Relaxed crystal structures

Rb2MnS4 (I41/amd), relaxed in r2SCAN:
{"group": "I4_1/amd", "origin": 2, "cell": {"a": 10.73, "c": 7.624}, "sites": [["Rb", "8c", 0, 0, 0], ["Mn", "4b", 0, 0.25, 0.375], ["S", "16h", 0, 0.0812, 0.5781]]}

Na4MnPtS4 (Ibam), relaxed in r2SCAN:
{"group": "Ibam", "cell": {"a": 5.921, "b": 11.086, "c": 13.527}, "sites": [["Mn", "4a", 0, 0, 0.25], ["Pt", "4c", 0, 0, 0], ["S", "16k", 0.1971, 0.109, 0.1253], ["Na", "16k", 0.1615, 0.3568, 0.1266]]}

K2MnS6 (R-3), relaxed in r2SCAN:
{"group": "R-3", "cell": {"a": 7.946, "c": 10.877}, "sites": [["Mn", "3a", 0, 0, 0], ["K", "6c", 0, 0, 0.3459], ["S", "18f", 0.2713, 0.2296, 0.1118]]}

Na2MnS6 (R-3), relaxed in r2SCAN:
{"group": "R-3", "cell": {"a": 7.15, "c": 12.199}, "sites": [["Mn", "3a", 0, 0, 0], ["Na", "6c", 0, 0, 0.3666], ["S", "18f", 0.3064, 0.2398, 0.0988]]}

Rb2MnS6 (R-3), relaxed in r2SCAN:
{"group": "R-3", "cell": {"a": 8.072, "c": 11.021}, "sites": [["Mn", "3a", 0, 0, 0], ["Rb", "6c", 0, 0, 0.351], ["S", "18f", 0.2687, 0.226, 0.1134]]}

BaMnS6 (R-3), relaxed in r2SCAN:
{"group": "R-3", "cell": {"a": 8.441, "c": 8.599}, "sites": [["Mn", "3a", 0, 0, 0], ["Ba", "3b", 0, 0, 0.5], ["S", "18f", 0.2251, 0.1911, 0.1768]]}

KNaMnS6 (R3), relaxed in r2SCAN:
{"group": "R3", "cell": {"a": 7.788, "c": 11.047}, "sites": [["Mn", "3a", 0, 0, 0], ["K", "3a", 0, 0, 0.3651], ["Na", "3a", 0, 0, 0.6935], ["S", "9b", 0.2796, 0.2289, 0.1068], ["S", "9b", 0.7232, 0.7628, 0.8919]]}

Tl2MnS6 (R-3), relaxed in r2SCAN:
{"group": "R-3", "cell": {"a": 8.02, "c": 10.773}, "sites": [["Mn", "3a", 0, 0, 0], ["Tl", "6c", 0, 0, 0.3463], ["S", "18f", 0.2694, 0.2287, 0.1133]]}
